Relaxed structures from a DFT study of these cases:
- bis(ethylcyclopentadienyl)ruthenium adsorbed on a full inhibitor layer of aniline (bound by aniline → C6H6N* + ½ H2; 4.5 per nm²) on bare TiN(100)
- the reaction Ru(EtCp)2 → C14H17Ru* + H* (by C-H scission, on the surface's metal atoms; Ru(EtCp)2 = bis(ethylcyclopentadienyl)ruthenium) at a full inhibitor layer of aniline (bound by aniline → C6H6N* + ½ H2; 4.5 per nm²) on bare TiN(100)
- the reaction [C6H6N]* + Ru(EtCp)2 → EtCp* + [C6H6N]Ru(EtCp) (Ru(EtCp)2 = bis(ethylcyclopentadienyl)ruthenium) at a full inhibitor layer of aniline (bound by aniline → C6H6N* + ½ H2; 4.5 per nm²) on bare TiN(100)
- bis(ethylcyclopentadienyl)ruthenium adsorbed on a full inhibitor layer of aniline (bound by aniline → C6H6N* + ½ H2; 4.5 per nm²), less one molecule per cell, on bare TiN(100)
- the reaction [C6H6N]* + Ru(EtCp)2 → EtCp* + [C6H6N]Ru(EtCp)* (Ru(EtCp)2 = bis(ethylcyclopentadienyl)ruthenium) at a full inhibitor layer of aniline (bound by aniline → C6H6N* + ½ H2; 4.5 per nm²), less one molecule per cell, on bare TiN(100)

They can include metastable forms and reference structures, such as a clean host or a free molecule. Learned potentials proposed many of the starting structures, and made any amorphous part.

A slab (C62H66N88RuTi80), relaxed in r2SCAN+rVV10 with the first 80 atoms held:
297
Lattice="13.3585 0 0 0 13.3585 0 0 0 32.5" pbc="T T F"
N 0 0 6
N 6.679 0 6
Ti 4.676 0.668 6
Ti 11.355 0.668 6
N 2.672 1.336 6
N 9.351 1.336 6
Ti 0.668 2.004 6
Ti 7.347 2.004 6
N 5.343 2.672 6
N 12.023 2.672 6
Ti 3.34 3.34 6
Ti 10.019 3.34 6
N 1.336 4.008 6
N 8.015 4.008 6
Ti 6.011 4.676 6
Ti 12.691 4.676 6
N 4.008 5.343 6
N 10.687 5.343 6
Ti 2.004 6.011 6
Ti 8.683 6.011 6
N 0 6.679 6
N 6.679 6.679 6
Ti 4.676 7.347 6
Ti 11.355 7.347 6
N 2.672 8.015 6
N 9.351 8.015 6
Ti 0.668 8.683 6
Ti 7.347 8.683 6
N 5.343 9.351 6
N 12.023 9.351 6
Ti 3.34 10.019 6
Ti 10.019 10.019 6
N 1.336 10.687 6
N 8.015 10.687 6
Ti 6.011 11.355 6
Ti 12.691 11.355 6
N 4.008 12.023 6
N 10.687 12.023 6
Ti 2.004 12.691 6
Ti 8.683 12.691 6
Ti 0 0 8.112
Ti 6.679 0 8.112
N 4.676 0.668 8.112
N 11.355 0.668 8.112
Ti 2.672 1.336 8.112
Ti 9.351 1.336 8.112
N 0.668 2.004 8.112
N 7.347 2.004 8.112
Ti 5.343 2.672 8.112
Ti 12.023 2.672 8.112
N 3.34 3.34 8.112
N 10.019 3.34 8.112
Ti 1.336 4.008 8.112
Ti 8.015 4.008 8.112
N 6.011 4.676 8.112
N 12.691 4.676 8.112
Ti 4.008 5.343 8.112
Ti 10.687 5.343 8.112
N 2.004 6.011 8.112
N 8.683 6.011 8.112
Ti 0 6.679 8.112
Ti 6.679 6.679 8.112
N 4.676 7.347 8.112
N 11.355 7.347 8.112
Ti 2.672 8.015 8.112
Ti 9.351 8.015 8.112
N 0.668 8.683 8.112
N 7.347 8.683 8.112
Ti 5.343 9.351 8.112
Ti 12.023 9.351 8.112
N 3.34 10.019 8.112
N 10.019 10.019 8.112
Ti 1.336 10.687 8.112
Ti 8.015 10.687 8.112
N 6.011 11.355 8.112
N 12.691 11.355 8.112
Ti 4.008 12.023 8.112
Ti 10.687 12.023 8.112
N 2.004 12.691 8.112
N 8.683 12.691 8.112
Ti 4.7 0.651 10.222
Ti 11.38 0.652 10.221
N 2.678 1.329 10.237
N 9.358 1.33 10.237
Ti 0.67 2.003 10.231
Ti 7.349 2.002 10.231
N 5.338 2.678 10.241
N 12.017 2.678 10.242
Ti 3.311 3.354 10.222
Ti 9.99 3.355 10.222
Ti 6.056 4.686 10.229
Ti 12.736 4.687 10.23
N 4.007 5.343 10.248
N 10.687 5.343 10.249
Ti 1.961 6.004 10.221
Ti 8.64 6.006 10.222
Ti 4.699 7.331 10.221
Ti 11.377 7.331 10.224
N 2.678 8.009 10.238
N 9.357 8.009 10.237
Ti 0.67 8.682 10.231
Ti 7.35 8.682 10.232
N 5.338 9.357 10.242
N 12.018 9.357 10.241
Ti 3.311 10.034 10.223
Ti 9.991 10.032 10.222
Ti 6.056 11.367 10.23
Ti 12.736 11.366 10.229
N 4.008 12.022 10.249
N 10.687 12.023 10.248
Ti 1.961 12.684 10.221
Ti 8.64 12.684 10.22
N 6.677 0.006 10.259
N 13.356 0.006 10.259
N 1.338 4.001 10.255
N 8.018 4.002 10.254
N 6.676 6.686 10.258
N 13.355 6.685 10.259
N 1.338 10.681 10.255
N 8.018 10.681 10.254
Ti 2.663 1.341 12.225
Ti 9.343 1.342 12.224
Ti 5.353 2.662 12.224
Ti 12.032 2.663 12.225
Ti 4 5.345 12.238
Ti 10.68 5.346 12.239
Ti 2.663 8.021 12.225
Ti 9.337 8.021 12.23
Ti 5.353 9.343 12.225
Ti 12.033 9.343 12.223
Ti 4.002 12.025 12.238
Ti 10.682 12.026 12.236
N 4.647 0.668 12.329
N 11.326 0.669 12.327
N 0.671 2.006 12.331
N 7.35 2.005 12.331
N 3.361 3.331 12.334
N 10.04 3.332 12.335
N 6.004 4.678 12.339
N 12.685 4.679 12.344
N 2.016 6.015 12.325
N 8.693 6.017 12.324
N 4.645 7.348 12.326
N 11.325 7.348 12.328
N 0.671 8.685 12.331
N 7.349 8.686 12.332
N 3.361 10.011 12.337
N 10.042 10.014 12.327
N 6.006 11.359 12.344
N 12.684 11.358 12.344
N 2.015 12.695 12.325
N 8.696 12.697 12.325
Ti 1.371 4.001 12.537
Ti 8.049 4.003 12.532
Ti 6.647 6.667 12.52
Ti 13.331 6.666 12.525
Ti 1.37 10.682 12.537
Ti 8.051 10.687 12.528
Ti 6.652 13.348 12.528
Ti 13.329 13.347 12.522
H 2.902 1.763 14.432
H 9.705 8.525 14.35
N 6.602 0.175 14.498
N 13.271 0.176 14.49
H 9.545 1.773 14.452
N 1.443 4.032 14.5
N 8.11 4.055 14.492
N 6.57 6.841 14.488
N 13.274 6.854 14.492
H 2.852 8.433 14.453
N 1.432 10.724 14.501
N 8.138 10.71 14.494
H 5.149 4.561 14.609
H 11.867 4.572 14.632
H 5.138 11.285 14.617
H 11.792 11.292 14.643
H 0.483 0.974 14.765
H 7.166 0.976 14.778
H 1.048 4.913 14.826
H 7.712 4.941 14.801
H 7.132 7.641 14.774
H 0.465 7.666 14.769
H 1.04 11.611 14.816
H 7.733 11.574 14.851
C 9.216 8.686 15.31
C 2.504 2.034 15.408
C 9.172 2.074 15.43
C 2.463 8.721 15.429
C 5.2 5.115 15.542
C 8.469 9.865 15.517
C 1.787 3.238 15.561
C 8.459 3.282 15.566
C 11.925 5.126 15.564
C 5.917 6.327 15.586
C 12.643 6.337 15.602
C 1.762 9.935 15.57
C 5.227 11.819 15.559
C 11.88 11.844 15.575
C 5.98 13.009 15.609
C 12.636 13.033 15.604
H 10.058 6.9 16.137
H 3.384 0.313 16.326
C 9.498 7.804 16.343
H 10.062 0.376 16.378
H 3.3 6.986 16.359
C 2.837 1.233 16.491
C 9.518 1.3 16.527
C 2.773 7.919 16.517
H 4.176 3.6 16.647
H 10.88 3.627 16.674
C 4.672 4.559 16.699
C 11.388 4.581 16.723
H 4.157 10.327 16.654
H 10.807 10.373 16.698
C 4.694 11.264 16.715
C 11.348 11.31 16.742
C 12.781 0.325 16.847
C 6.012 6.981 16.83
C 12.75 6.994 16.845
C 8.085 10.146 16.848
C 6.131 0.275 16.865
H 6.686 1.204 16.923
H 13.332 1.258 16.886
C 1.447 3.609 16.882
C 8.124 3.681 16.879
H 6.526 7.933 16.877
H 13.274 7.942 16.891
C 1.419 10.32 16.886
H 0.914 4.541 17.041
H 7.587 4.613 17.02
H 7.535 11.06 17.048
H 0.897 11.259 17.037
C 9.086 8.09 17.637
C 2.488 1.619 17.78
C 9.184 1.718 17.81
C 2.421 8.317 17.801
C 4.805 5.203 17.925
C 11.522 5.232 17.945
C 8.401 9.281 17.881
C 4.869 11.884 17.948
C 1.799 2.818 17.961
C 8.487 2.914 17.972
C 5.473 6.424 17.976
C 12.205 6.446 17.992
C 1.75 9.527 17.972
C 11.527 11.95 17.965
C 5.589 13.076 18.009
C 12.243 13.145 18.002
H 9.308 7.398 18.438
H 2.753 0.994 18.623
H 2.664 7.689 18.649
H 9.459 1.118 18.667
H 4.393 4.754 18.821
H 11.1 4.796 18.842
H 4.447 11.441 18.842
H 12.384 0.31 18.942
H 5.574 6.954 18.917
H 12.311 6.975 18.933
H 8.111 9.535 18.894
H 11.109 11.528 18.872
H 5.736 0.219 18.959
H 1.523 3.141 18.959
H 8.216 3.253 18.966
H 1.47 9.858 18.966
H 8.759 12.179 18.972
H 10.872 9.184 19.448
C 8.575 12.193 20.036
H 6.761 10.91 20.236
C 10.708 9.257 20.512
C 7.518 11.514 20.711
H 10.199 0.162 20.826
H 8.915 7.954 20.838
C 9.335 12.902 21.016
C 9.669 8.61 21.246
H 12.347 10.619 21.177
C 11.489 10.017 21.434
Ru 9.439 10.772 21.456
H 5.34 10.109 21.985
C 7.616 11.788 22.112
C 8.742 12.654 22.293
C 9.814 8.972 22.621
H 6.708 9.228 22.664
C 10.94 9.849 22.746
C 5.977 10.013 22.866
C 6.679 11.328 23.183
H 9.074 13.056 23.239
H 13.137 11.574 23.264
H 9.191 8.637 23.437
H 5.926 12.108 23.352
H 11.617 12.462 23.38
H 5.346 9.696 23.696
C 12.239 11.711 23.87
C 11.473 10.404 24.029
H 7.236 11.237 24.121
H 12.128 9.654 24.492
H 10.637 10.543 24.721
H 12.553 12.099 24.84

A slab (C62H66N88RuTi80), relaxed in r2SCAN+rVV10 with the first 80 atoms held:
297
Lattice="13.3585 0 0 0 13.3585 0 0 0 32.5" pbc="T T F"
N 0 0 6
N 6.679 0 6
Ti 4.676 0.668 6
Ti 11.355 0.668 6
N 2.672 1.336 6
N 9.351 1.336 6
Ti 0.668 2.004 6
Ti 7.347 2.004 6
N 5.343 2.672 6
N 12.023 2.672 6
Ti 3.34 3.34 6
Ti 10.019 3.34 6
N 1.336 4.008 6
N 8.015 4.008 6
Ti 6.011 4.676 6
Ti 12.691 4.676 6
N 4.008 5.343 6
N 10.687 5.343 6
Ti 2.004 6.011 6
Ti 8.683 6.011 6
N 0 6.679 6
N 6.679 6.679 6
Ti 4.676 7.347 6
Ti 11.355 7.347 6
N 2.672 8.015 6
N 9.351 8.015 6
Ti 0.668 8.683 6
Ti 7.347 8.683 6
N 5.343 9.351 6
N 12.023 9.351 6
Ti 3.34 10.019 6
Ti 10.019 10.019 6
N 1.336 10.687 6
N 8.015 10.687 6
Ti 6.011 11.355 6
Ti 12.691 11.355 6
N 4.008 12.023 6
N 10.687 12.023 6
Ti 2.004 12.691 6
Ti 8.683 12.691 6
Ti 0 0 8.112
Ti 6.679 0 8.112
N 4.676 0.668 8.112
N 11.355 0.668 8.112
Ti 2.672 1.336 8.112
Ti 9.351 1.336 8.112
N 0.668 2.004 8.112
N 7.347 2.004 8.112
Ti 5.343 2.672 8.112
Ti 12.023 2.672 8.112
N 3.34 3.34 8.112
N 10.019 3.34 8.112
Ti 1.336 4.008 8.112
Ti 8.015 4.008 8.112
N 6.011 4.676 8.112
N 12.691 4.676 8.112
Ti 4.008 5.343 8.112
Ti 10.687 5.343 8.112
N 2.004 6.011 8.112
N 8.683 6.011 8.112
Ti 0 6.679 8.112
Ti 6.679 6.679 8.112
N 4.676 7.347 8.112
N 11.355 7.347 8.112
Ti 2.672 8.015 8.112
Ti 9.351 8.015 8.112
N 0.668 8.683 8.112
N 7.347 8.683 8.112
Ti 5.343 9.351 8.112
Ti 12.023 9.351 8.112
N 3.34 10.019 8.112
N 10.019 10.019 8.112
Ti 1.336 10.687 8.112
Ti 8.015 10.687 8.112
N 6.011 11.355 8.112
N 12.691 11.355 8.112
Ti 4.008 12.023 8.112
Ti 10.687 12.023 8.112
N 2.004 12.691 8.112
N 8.683 12.691 8.112
Ti 4.701 0.651 10.223
Ti 11.379 0.652 10.221
N 2.679 1.329 10.237
N 9.358 1.33 10.238
Ti 0.671 2.003 10.231
Ti 7.35 2.002 10.232
N 5.338 2.677 10.241
N 12.018 2.678 10.241
Ti 3.311 3.354 10.222
Ti 9.991 3.355 10.223
Ti 6.056 4.686 10.229
Ti 12.736 4.686 10.23
N 4.007 5.343 10.248
N 10.687 5.343 10.249
Ti 1.96 6.004 10.221
Ti 8.64 6.006 10.222
Ti 4.699 7.331 10.221
Ti 11.378 7.331 10.223
N 2.678 8.009 10.238
N 9.357 8.009 10.237
Ti 0.67 8.682 10.232
Ti 7.35 8.682 10.232
N 5.338 9.357 10.242
N 12.018 9.356 10.241
Ti 3.311 10.034 10.223
Ti 9.99 10.033 10.222
Ti 6.056 11.366 10.23
Ti 12.736 11.365 10.229
N 4.008 12.022 10.249
N 10.687 12.022 10.248
Ti 1.961 12.683 10.222
Ti 8.64 12.684 10.222
N 6.677 0.006 10.26
N 13.356 0.006 10.259
N 1.339 4.002 10.255
N 8.018 4.002 10.254
N 6.676 6.686 10.259
N 13.355 6.685 10.259
N 1.339 10.681 10.256
N 8.018 10.681 10.255
Ti 2.664 1.342 12.225
Ti 9.343 1.342 12.225
Ti 5.353 2.663 12.224
Ti 12.032 2.663 12.225
Ti 4.001 5.345 12.238
Ti 10.68 5.346 12.239
Ti 2.663 8.021 12.225
Ti 9.338 8.021 12.228
Ti 5.353 9.342 12.225
Ti 12.032 9.343 12.223
Ti 4.002 12.024 12.239
Ti 10.682 12.025 12.237
N 4.648 0.668 12.329
N 11.326 0.669 12.327
N 0.672 2.007 12.328
N 7.351 2.006 12.331
N 3.362 3.331 12.333
N 10.04 3.332 12.334
N 6.004 4.678 12.34
N 12.685 4.679 12.343
N 2.016 6.015 12.324
N 8.694 6.016 12.324
N 4.645 7.348 12.325
N 11.325 7.348 12.327
N 0.67 8.685 12.331
N 7.349 8.686 12.33
N 3.361 10.011 12.337
N 10.041 10.013 12.329
N 6.007 11.359 12.342
N 12.684 11.358 12.342
N 2.017 12.694 12.325
N 8.696 12.696 12.325
Ti 1.371 4.001 12.535
Ti 8.049 4.003 12.532
Ti 6.648 6.666 12.519
Ti 13.33 6.666 12.524
Ti 1.369 10.681 12.536
Ti 8.05 10.686 12.53
Ti 6.652 13.348 12.526
Ti 13.33 13.347 12.517
H 2.9 1.768 14.435
H 9.556 1.78 14.443
H 2.851 8.434 14.449
H 9.671 8.506 14.358
N 6.602 0.174 14.497
N 13.279 0.186 14.483
N 1.444 4.037 14.498
N 8.113 4.055 14.493
N 6.574 6.849 14.486
N 13.269 6.852 14.492
N 1.424 10.719 14.5
N 8.131 10.707 14.497
H 5.152 4.571 14.615
H 11.861 4.571 14.623
H 5.138 11.286 14.593
H 11.795 11.308 14.63
H 0.494 0.982 14.758
H 7.17 0.97 14.784
H 1.05 4.921 14.821
H 7.716 4.94 14.807
H 0.46 7.664 14.772
H 7.136 7.651 14.769
H 1.032 11.605 14.818
H 7.731 11.576 14.849
C 9.202 8.686 15.324
C 2.504 2.042 15.411
C 9.168 2.066 15.42
C 2.457 8.715 15.424
C 5.205 5.128 15.547
C 8.465 9.87 15.527
C 5.215 11.816 15.538
C 1.788 3.247 15.562
C 8.455 3.273 15.562
C 11.918 5.121 15.557
C 5.926 6.337 15.588
C 12.637 6.332 15.6
C 1.751 9.926 15.568
C 11.877 11.861 15.561
C 5.972 13.003 15.601
C 12.637 13.047 15.595
H 10.043 6.902 16.157
H 3.379 0.32 16.332
H 10.046 0.354 16.355
H 3.303 6.983 16.351
C 9.493 7.811 16.362
C 2.835 1.243 16.496
C 9.503 1.278 16.511
C 2.771 7.912 16.51
H 4.128 10.323 16.614
H 4.178 3.618 16.657
H 10.878 3.614 16.661
C 4.678 4.575 16.707
C 11.385 4.569 16.714
H 10.791 10.397 16.678
C 4.669 11.257 16.684
C 11.335 11.332 16.725
C 12.781 0.339 16.837
C 6.026 6.994 16.831
C 12.743 6.985 16.846
C 6.115 0.26 16.863
H 6.674 1.186 16.932
H 13.338 1.268 16.879
C 1.451 3.623 16.882
C 8.117 3.661 16.878
H 6.544 7.944 16.875
H 13.265 7.933 16.896
C 8.1 10.169 16.86
C 1.405 10.305 16.885
H 0.919 4.556 17.039
H 7.584 4.594 17.026
H 0.878 11.242 17.037
H 7.561 11.09 17.058
C 9.102 8.116 17.658
C 2.488 1.633 17.784
C 9.157 1.681 17.796
C 2.418 8.306 17.796
C 4.816 5.221 17.931
C 11.52 5.214 17.939
C 8.43 9.314 17.898
C 4.831 11.87 17.922
C 11.506 11.974 17.948
C 1.801 2.833 17.962
C 8.467 2.88 17.965
C 5.489 6.439 17.978
C 12.199 6.43 17.991
C 1.74 9.513 17.969
C 5.561 13.055 17.999
C 12.232 13.163 17.988
H 9.335 7.434 18.466
H 2.75 1.008 18.628
H 9.418 1.067 18.648
H 2.664 7.678 18.642
H 4.404 4.775 18.828
H 11.102 4.772 18.835
H 4.397 11.424 18.808
H 12.373 0.328 18.929
H 5.595 6.971 18.919
H 12.303 6.957 18.934
H 8.165 9.585 18.914
H 11.078 11.558 18.853
H 5.7 0.193 18.954
H 1.527 3.159 18.96
H 8.191 3.211 18.961
H 1.458 9.838 18.965
H 10.933 9.27 19.279
H 8.583 12.136 19.25
H 6.556 10.55 19.959
C 8.697 12.205 20.323
C 10.916 9.3 20.358
H 10.544 0.1 20.563
H 12.677 10.585 20.848
H 9.138 8.036 20.874
C 6.543 10.893 20.997
C 9.733 12.907 21.016
H 5.724 11.622 21.053
C 9.964 8.648 21.203
C 11.846 9.99 21.196
C 7.823 11.611 21.29
Ru 9.852 10.8 21.531
H 5.302 9.244 21.657
H 7.042 8.989 21.891
C 6.241 9.729 21.932
C 9.505 12.751 22.419
C 10.309 8.943 22.559
C 11.478 9.774 22.564
C 8.335 11.949 22.586
H 0.509 11.283 22.837
H 6.151 10.062 22.967
H 12.463 12.3 23.153
H 10.109 13.164 23.213
H 9.781 8.602 23.438
H 7.907 11.652 23.532
C 13.067 11.483 23.551
C 12.211 10.245 23.782
H 12.849 9.428 24.14
H 0.171 11.815 24.481
H 11.484 10.434 24.577

A slab (C56H60N87RuTi80), relaxed in r2SCAN+rVV10 with the first 80 atoms held:
284
Lattice="13.3585 0 0 0 13.3585 0 0 0 30" pbc="T T F"
N 0 0 6
N 6.679 0 6
Ti 4.676 0.668 6
Ti 11.355 0.668 6
N 2.672 1.336 6
N 9.351 1.336 6
Ti 0.668 2.004 6
Ti 7.347 2.004 6
N 5.343 2.672 6
N 12.023 2.672 6
Ti 3.34 3.34 6
Ti 10.019 3.34 6
N 1.336 4.008 6
N 8.015 4.008 6
Ti 6.011 4.676 6
Ti 12.691 4.676 6
N 4.008 5.343 6
N 10.687 5.343 6
Ti 2.004 6.011 6
Ti 8.683 6.011 6
N 0 6.679 6
N 6.679 6.679 6
Ti 4.676 7.347 6
Ti 11.355 7.347 6
N 2.672 8.015 6
N 9.351 8.015 6
Ti 0.668 8.683 6
Ti 7.347 8.683 6
N 5.343 9.351 6
N 12.023 9.351 6
Ti 3.34 10.019 6
Ti 10.019 10.019 6
N 1.336 10.687 6
N 8.015 10.687 6
Ti 6.011 11.355 6
Ti 12.691 11.355 6
N 4.008 12.023 6
N 10.687 12.023 6
Ti 2.004 12.691 6
Ti 8.683 12.691 6
Ti 0 0 8.112
Ti 6.679 0 8.112
N 4.676 0.668 8.112
N 11.355 0.668 8.112
Ti 2.672 1.336 8.112
Ti 9.351 1.336 8.112
N 0.668 2.004 8.112
N 7.347 2.004 8.112
Ti 5.343 2.672 8.112
Ti 12.023 2.672 8.112
N 3.34 3.34 8.112
N 10.019 3.34 8.112
Ti 1.336 4.008 8.112
Ti 8.015 4.008 8.112
N 6.011 4.676 8.112
N 12.691 4.676 8.112
Ti 4.008 5.343 8.112
Ti 10.687 5.343 8.112
N 2.004 6.011 8.112
N 8.683 6.011 8.112
Ti 0 6.679 8.112
Ti 6.679 6.679 8.112
N 4.676 7.347 8.112
N 11.355 7.347 8.112
Ti 2.672 8.015 8.112
Ti 9.351 8.015 8.112
N 0.668 8.683 8.112
N 7.347 8.683 8.112
Ti 5.343 9.351 8.112
Ti 12.023 9.351 8.112
N 3.34 10.019 8.112
N 10.019 10.019 8.112
Ti 1.336 10.687 8.112
Ti 8.015 10.687 8.112
N 6.011 11.355 8.112
N 12.691 11.355 8.112
Ti 4.008 12.023 8.112
Ti 10.687 12.023 8.112
N 2.004 12.691 8.112
N 8.683 12.691 8.112
N 13.355 0.007 10.242
Ti 4.685 0.657 10.229
Ti 11.343 0.666 10.233
N 9.35 1.331 10.238
Ti 0.688 2.025 10.214
Ti 7.358 1.989 10.235
N 5.342 2.678 10.242
N 12.018 2.679 10.24
Ti 3.315 3.345 10.231
Ti 9.987 3.358 10.225
Ti 6.056 4.692 10.231
Ti 12.725 4.688 10.222
N 4.009 5.344 10.249
N 10.688 5.344 10.245
Ti 1.966 6.012 10.23
Ti 8.648 6.005 10.222
Ti 4.7 7.336 10.228
Ti 11.387 7.33 10.222
N 2.68 8.008 10.248
N 9.36 8.01 10.237
Ti 0.677 8.677 10.225
Ti 7.347 8.677 10.232
N 5.338 9.359 10.241
N 12.016 9.353 10.237
Ti 3.307 10.03 10.234
Ti 9.983 10.039 10.218
Ti 12.73 11.34 10.215
Ti 6.054 11.366 10.235
N 4.014 12.02 10.249
N 10.687 12.024 10.244
Ti 1.994 12.685 10.228
Ti 8.644 12.686 10.22
N 6.672 0.005 10.26
N 2.678 1.331 10.25
N 1.339 4.012 10.257
N 8.015 4 10.259
N 0.001 6.683 10.257
N 6.68 6.685 10.262
N 1.338 10.683 10.254
N 8.015 10.682 10.254
Ti 5.349 2.66 12.222
Ti 12.038 2.66 12.22
Ti 4.011 5.352 12.239
Ti 9.351 8.024 12.213
Ti 5.359 9.343 12.223
Ti 12.036 9.359 12.224
Ti 3.988 12.029 12.249
Ti 10.69 12.03 12.228
Ti 13.35 13.353 12.233
N 4.646 0.67 12.333
Ti 2.65 1.348 12.29
Ti 9.348 1.331 12.258
N 0.655 1.992 12.291
N 7.342 1.984 12.314
N 3.361 3.348 12.346
N 10.037 3.344 12.319
N 6.015 4.679 12.349
N 12.671 4.674 12.321
Ti 10.691 5.336 12.254
N 8.704 6.016 12.328
N 4.66 7.352 12.343
N 11.345 7.366 12.321
Ti 2.659 8.022 12.256
N 0.667 8.674 12.302
N 7.358 8.683 12.331
N 10.036 10.017 12.336
N 6.014 11.353 12.338
N 12.674 11.366 12.348
N 1.998 12.694 12.344
N 8.694 12.699 12.318
N 11.359 0.669 12.386
N 2.014 6.02 12.356
N 3.352 10.026 12.35
Ti 1.368 4.025 12.481
Ti 8.034 3.995 12.503
Ti 6.67 6.672 12.523
Ti 13.324 6.688 12.521
Ti 1.341 10.686 12.501
Ti 6.652 13.344 12.518
Ti 8.059 10.677 12.551
H 10.006 2.027 14.18
H 10.573 6.383 14.277
H 3.185 8.825 14.359
N 6.512 0.104 14.505
N 1.234 3.813 14.467
N 8.004 3.799 14.479
H 4.966 4.799 14.504
N 13.246 6.64 14.499
N 6.703 6.844 14.511
N 1.144 10.543 14.473
N 8.135 10.778 14.501
H 3.219 2.046 14.596
H 5.33 11.061 14.582
H 9.99 8.822 14.668
H 7.606 11.623 14.735
H 7.002 0.934 14.834
H 0.492 4.416 14.813
H 7.318 7.599 14.811
H 0.46 11.197 14.842
H 7.376 4.466 14.92
H 0.788 6.847 14.928
C 2.262 1.678 14.969
C 9.394 1.89 15.068
C 1.178 2.584 15.065
C 11.005 5.942 15.172
C 2.524 8.689 15.215
C 8.44 2.882 15.392
C 12.379 6.127 15.432
C 1.477 9.615 15.416
C 2.183 0.407 15.535
C 5.18 5.209 15.487
C 5.136 11.679 15.451
C 5.709 12.966 15.513
H 3.032 13.097 15.471
C 6.105 6.27 15.605
C 9.677 9.246 15.62
C 8.718 10.278 15.64
H 10.477 0.149 15.67
C 0.019 2.147 15.741
H 12.535 2.829 15.839
H 9.087 5.419 15.931
C 9.76 0.904 15.977
H 3.713 7.108 16.027
C 10.144 5.463 16.15
C 2.885 7.781 16.204
C 1.036 13.357 16.202
C 13.319 0.882 16.3
H 3.849 3.852 16.469
H 4.062 10.138 16.474
C 4.449 11.146 16.536
C 4.571 4.65 16.602
C 5.484 0.353 16.689
C 7.962 2.886 16.723
C 12.837 5.756 16.715
H 11.026 8.021 16.742
C 0.793 9.548 16.651
H 1.007 12.384 16.679
H 12.419 0.588 16.828
H 5.886 1.357 16.754
C 10.277 8.801 16.791
H 13.311 10.215 16.819
H 0.528 5.897 16.943
C 6.405 6.718 16.911
C 8.372 10.815 16.901
H 7.627 11.602 16.944
H 7.26 3.66 17.023
H 7.119 7.528 17.034
C 9.242 0.9 17.264
C 10.618 5.089 17.399
C 2.223 7.759 17.424
H 1.248 3.848 17.493
C 8.368 1.925 17.632
C 1.169 8.65 17.633
C 11.977 5.238 17.669
C 4.275 11.879 17.701
C 4.793 13.171 17.759
C 4.871 5.114 17.878
H 9.525 0.131 17.971
C 5.797 6.148 18.016
C 9.927 9.347 18.02
H 2.789 1.758 18.15
H 9.94 4.702 18.149
C 8.964 10.354 18.062
H 2.523 7.054 18.19
C 1.715 3.694 18.451
H 3.748 11.451 18.544
H 7.979 1.959 18.644
H 12.374 4.936 18.632
H 0.623 8.634 18.57
H 4.664 0.407 18.655
H 4.385 4.682 18.744
H 11.527 2.374 18.783
C 2.536 2.581 18.805
H 10.392 8.986 18.93
H 13.032 0.146 18.97
H 6.044 6.522 19.004
H 8.671 10.788 19.012
H 5.595 2.309 19.586
C 1.618 4.55 19.591
H 1.07 5.479 19.646
C 12.069 2.044 19.658
C 12.862 0.861 19.758
H 2.132 12.871 19.824
H 0.865 11.655 19.936
Ru 0.777 2.599 20.084
C 2.954 2.739 20.168
C 1.595 12.221 20.519
H 3.801 0.839 20.632
C 2.38 3.962 20.646
C 5.372 2.326 20.655
C 3.928 1.887 20.916
C 12.126 2.713 20.92
H 2.302 11.506 20.944
H 5.535 3.348 21.004
C 0.061 0.788 21.075
H 6.083 1.673 21.165
H 11.63 3.638 21.172
H 2.51 4.366 21.64
C 0.92 13.044 21.611
C 12.959 1.941 21.79
H 3.712 1.945 21.987
H 0.306 12.383 22.236
H 1.675 0.116 22.276
H 13.2 2.181 22.815
